Relaxed structures: MgTiO3

Biaxial strain was applied to MgTiO3 in the (10-10) plane. Positive strain is tensile. The atoms and the rest of the lattice relaxed, so that the only stress is the imposed one.

MgTiO3 (R3c), relaxed in LDA+U (Quantum ESPRESSO):
{"group": "R3c", "cell": {"a": 5.032, "c": 13.56}, "sites": [["Mg", "6a", 0, 0, 0], ["O", "18b", 0.0438, 0.349, 0.2752], ["Ti", "6a", 0, 0, 0.2128]]}

MgTiO3 (R3c), relaxed in LDA (CP2K):
{"group": "R3c", "cell": {"a": 5.046, "c": 13.528}, "sites": [["Mg", "6a", 0, 0, 0.0019], ["O", "18b", 0.0139, 0.3811, 0.058], ["Ti", "6a", 0, 0, 0.2857]]}

MgTiO3 (R3c), -1% biaxial strain in the (10-10) plane, relaxed in r2SCAN (our DFT code):
{"group": "Cc", "cell": {"a": 8.845, "b": 5.018, "c": 5.397, "beta": 122.85}, "sites": [["Mg", "4a", 0.2503, 0.249, 0.4992], ["O", "4a", 0.1279, 0.0556, 0.6767], ["O", "4a", 0.3024, 0.3809, 0.1768], ["O", "4a", 0.4972, 0.0765, 0.6762], ["Ti", "4a", 0.0338, 0.2485, 0.8559]]}

MgTiO3 (R3c), -1% biaxial strain in the (10-10) plane, relaxed in PBEsol (our DFT code):
{"group": "Cc", "cell": {"a": 8.848, "b": 5.019, "c": 5.385, "beta": 122.95}, "sites": [["Mg", "4a", 0.2511, 0.2489, 0.5017], ["O", "4a", 0.1266, 0.0548, 0.6757], ["O", "4a", 0.302, 0.3787, 0.1756], ["O", "4a", 0.4979, 0.0754, 0.6752], ["Ti", "4a", 0.034, 0.2485, 0.8566]]}

MgTiO3 (R3c), -1% biaxial strain in the (10-10) plane, relaxed in optPBE-vdW (VASP):
{"group": "Cc", "cell": {"a": 8.926, "b": 5.064, "c": 5.455, "beta": 122.76}, "sites": [["Mg", "4a", 0.2501, 0.2489, 0.4985], ["O", "4a", 0.1288, 0.0563, 0.6774], ["O", "4a", 0.3028, 0.3823, 0.1774], ["O", "4a", 0.4967, 0.0769, 0.6768], ["Ti", "4a", 0.0333, 0.2485, 0.8546]]}

MgTiO3 (R3c), -1% biaxial strain in the (10-10) plane, relaxed in HSE06 (VASP):
{"group": "Cc", "cell": {"a": 8.827, "b": 5.009, "c": 5.384, "beta": 122.87}, "sites": [["Mg", "4a", 0.2507, 0.249, 0.5005], ["O", "4a", 0.1268, 0.055, 0.676], ["O", "4a", 0.3023, 0.3794, 0.176], ["O", "4a", 0.4975, 0.0754, 0.6754], ["Ti", "4a", 0.0342, 0.2485, 0.857]]}

MgTiO3 (R3c), -1% biaxial strain in the (10-10) plane, relaxed in LDA (CP2K):
{"group": "Cc", "cell": {"a": 8.807, "b": 4.996, "c": 5.334, "beta": 123.18}, "sites": [["Mg", "4a", 0.253, 0.2487, 0.507], ["O", "4a", 0.1248, 0.0531, 0.6738], ["O", "4a", 0.3008, 0.376, 0.1735], ["O", "4a", 0.4987, 0.0748, 0.6733], ["Ti", "4a", 0.0343, 0.2486, 0.8572]]}

MgTiO3 (R3c), +1% biaxial strain in the (10-10) plane, relaxed in r2SCAN (our DFT code):
{"group": "Cc", "cell": {"a": 8.72, "b": 5.12, "c": 5.476, "beta": 122.35}, "sites": [["Mg", "4a", 0.2517, 0.2508, 0.5037], ["O", "4a", 0.0031, 0.074, 0.3217], ["O", "4a", 0.1975, 0.3802, 0.8223], ["O", "4a", 0.3725, 0.0558, 0.3223], ["Ti", "4a", 0.4636, 0.2515, 0.1452]]}

MgTiO3 (R3c), +1% biaxial strain in the (10-10) plane, relaxed in PBEsol (our DFT code):
{"group": "Cc", "cell": {"a": 8.718, "b": 5.12, "c": 5.462, "beta": 122.43}, "sites": [["Mg", "4a", 0.251, 0.2509, 0.5014], ["O", "4a", 0.0025, 0.0728, 0.3229], ["O", "4a", 0.1978, 0.3783, 0.8233], ["O", "4a", 0.374, 0.0546, 0.3234], ["Ti", "4a", 0.4632, 0.2515, 0.1443]]}

MgTiO3 (R3c), +1% biaxial strain in the (10-10) plane, relaxed in optPBE-vdW (VASP):
{"group": "Cc", "cell": {"a": 8.8, "b": 5.167, "c": 5.538, "beta": 122.31}, "sites": [["Mg", "4a", 0.2519, 0.2509, 0.5042], ["O", "4a", 0.0037, 0.0745, 0.321], ["O", "4a", 0.1972, 0.3816, 0.8216], ["O", "4a", 0.3716, 0.0568, 0.3217], ["Ti", "4a", 0.464, 0.2515, 0.1467]]}

MgTiO3 (R3c), +1% biaxial strain in the (10-10) plane, relaxed in HSE06 (VASP):
{"group": "Cc", "cell": {"a": 8.704, "b": 5.11, "c": 5.462, "beta": 122.38}, "sites": [["Mg", "4a", 0.2513, 0.2509, 0.5025], ["O", "4a", 0.0027, 0.073, 0.3224], ["O", "4a", 0.1976, 0.3787, 0.823], ["O", "4a", 0.3736, 0.0555, 0.323], ["Ti", "4a", 0.4632, 0.2515, 0.1443]]}

MgTiO3 (R3c), +1% biaxial strain in the (10-10) plane, relaxed in LDA (CP2K):
{"group": "Cc", "cell": {"a": 8.677, "b": 5.096, "c": 5.405, "beta": 122.59}, "sites": [["Mg", "4a", 0.2493, 0.2509, 0.4962], ["O", "4a", 0.0016, 0.0721, 0.3249], ["O", "4a", 0.1987, 0.3758, 0.8252], ["O", "4a", 0.3758, 0.0524, 0.3255], ["Ti", "4a", 0.463, 0.2513, 0.1434]]}

MgTiO3 (R3c), +2% biaxial strain in the (10-10) plane, relaxed in r2SCAN (our DFT code):
{"group": "Cc", "cell": {"a": 8.664, "b": 5.17, "c": 5.519, "beta": 122.18}, "sites": [["Mg", "4a", 0.2527, 0.2515, 0.5051], ["O", "4a", 0.0033, 0.0729, 0.3205], ["O", "4a", 0.1975, 0.3795, 0.8218], ["O", "4a", 0.3726, 0.0566, 0.3218], ["Ti", "4a", 0.4623, 0.253, 0.146]]}

MgTiO3 (R3c), +2% biaxial strain in the (10-10) plane, relaxed in PBEsol (our DFT code):
{"group": "Cc", "cell": {"a": 8.66, "b": 5.171, "c": 5.505, "beta": 122.26}, "sites": [["Mg", "4a", 0.252, 0.2517, 0.5029], ["O", "4a", 0.0027, 0.0716, 0.3217], ["O", "4a", 0.1978, 0.3777, 0.8226], ["O", "4a", 0.3741, 0.0553, 0.323], ["Ti", "4a", 0.4619, 0.253, 0.1451]]}

MgTiO3 (R3c), +2% biaxial strain in the (10-10) plane, relaxed in optPBE-vdW (VASP):
{"group": "Cc", "cell": {"a": 8.744, "b": 5.218, "c": 5.583, "beta": 122.16}, "sites": [["Mg", "4a", 0.2529, 0.2517, 0.5056], ["O", "4a", 0.0039, 0.0735, 0.3197], ["O", "4a", 0.1973, 0.3809, 0.821], ["O", "4a", 0.3717, 0.0579, 0.3212], ["Ti", "4a", 0.4628, 0.2532, 0.1476]]}

MgTiO3 (R3c), +2% biaxial strain in the (10-10) plane, relaxed in LDA+U (Quantum ESPRESSO):
{"group": "Cc", "cell": {"a": 8.594, "b": 5.133, "c": 5.441, "beta": 122.08}, "sites": [["Mg", "4a", 0.2522, 0.2513, 0.5029], ["O", "4a", 0.0035, 0.0745, 0.3239], ["O", "4a", 0.1991, 0.3804, 0.8246], ["O", "4a", 0.373, 0.0529, 0.3247], ["Ti", "4a", 0.4606, 0.2523, 0.1392]]}

MgTiO3 (R3c), +2% biaxial strain in the (10-10) plane, relaxed in HSE06 (VASP):
{"group": "Cc", "cell": {"a": 8.645, "b": 5.16, "c": 5.506, "beta": 122.21}, "sites": [["Mg", "4a", 0.2523, 0.2516, 0.504], ["O", "4a", 0.0028, 0.0719, 0.321], ["O", "4a", 0.1977, 0.3779, 0.8225], ["O", "4a", 0.3737, 0.0565, 0.3225], ["Ti", "4a", 0.4619, 0.2531, 0.1452]]}

MgTiO3 (R3c), +2% biaxial strain in the (10-10) plane, relaxed in LDA (CP2K):
{"group": "Cc", "cell": {"a": 8.618, "b": 5.147, "c": 5.444, "beta": 122.35}, "sites": [["Mg", "4a", 0.2504, 0.2514, 0.4981], ["O", "4a", 0.0017, 0.0708, 0.3238], ["O", "4a", 0.1986, 0.3755, 0.8243], ["O", "4a", 0.376, 0.0527, 0.3249], ["Ti", "4a", 0.4618, 0.2526, 0.144]]}

MgTiO3 (R3c), +2% biaxial strain in the (10-10) plane, other dimensions held, relaxed in r2SCAN (our DFT code):
{"group": "Cc", "cell": {"a": 8.78, "b": 5.17, "c": 5.513, "beta": 122.07}, "sites": [["Mg", "4a", 0.2521, 0.2507, 0.5044], ["O", "4a", 0.0024, 0.0726, 0.3207], ["O", "4a", 0.1963, 0.3786, 0.8215], ["O", "4a", 0.373, 0.0563, 0.3214], ["Ti", "4a", 0.4646, 0.2517, 0.1472]]}

MgTiO3 (R3c), +2% biaxial strain in the (10-10) plane, other dimensions held, relaxed in PBEsol (our DFT code):
{"group": "Cc", "cell": {"a": 8.781, "b": 5.171, "c": 5.499, "beta": 122.16}, "sites": [["Mg", "4a", 0.2513, 0.2508, 0.5022], ["O", "4a", 0.0017, 0.0714, 0.3217], ["O", "4a", 0.1966, 0.3766, 0.8225], ["O", "4a", 0.3745, 0.0551, 0.3225], ["Ti", "4a", 0.4642, 0.2516, 0.1463]]}

MgTiO3 (R3c), +2% biaxial strain in the (10-10) plane, other dimensions held, relaxed in optPBE-vdW (VASP):
{"group": "Cc", "cell": {"a": 8.861, "b": 5.218, "c": 5.574, "beta": 122.0}, "sites": [["Mg", "4a", 0.2522, 0.2508, 0.5049], ["O", "4a", 0.0031, 0.0732, 0.32], ["O", "4a", 0.196, 0.3802, 0.8207], ["O", "4a", 0.372, 0.0575, 0.3206], ["Ti", "4a", 0.4652, 0.2518, 0.1489]]}

MgTiO3 (R3c), +2% biaxial strain in the (10-10) plane, other dimensions held, relaxed in HSE06 (VASP):
{"group": "Cc", "cell": {"a": 8.763, "b": 5.16, "c": 5.499, "beta": 122.09}, "sites": [["Mg", "4a", 0.2517, 0.2508, 0.5033], ["O", "4a", 0.002, 0.0715, 0.3213], ["O", "4a", 0.1964, 0.377, 0.8221], ["O", "4a", 0.3741, 0.0561, 0.322], ["Ti", "4a", 0.4643, 0.2517, 0.1465]]}

MgTiO3 (R3c), +2% biaxial strain in the (10-10) plane, other dimensions held, relaxed in LDA (CP2K):
{"group": "Cc", "cell": {"a": 8.74, "b": 5.147, "c": 5.444, "beta": 122.35}, "sites": [["Mg", "4a", 0.2496, 0.2507, 0.4972], ["O", "4a", 0.0008, 0.0706, 0.3238], ["O", "4a", 0.1977, 0.374, 0.8245], ["O", "4a", 0.3765, 0.0528, 0.3246], ["Ti", "4a", 0.4638, 0.2515, 0.1451]]}
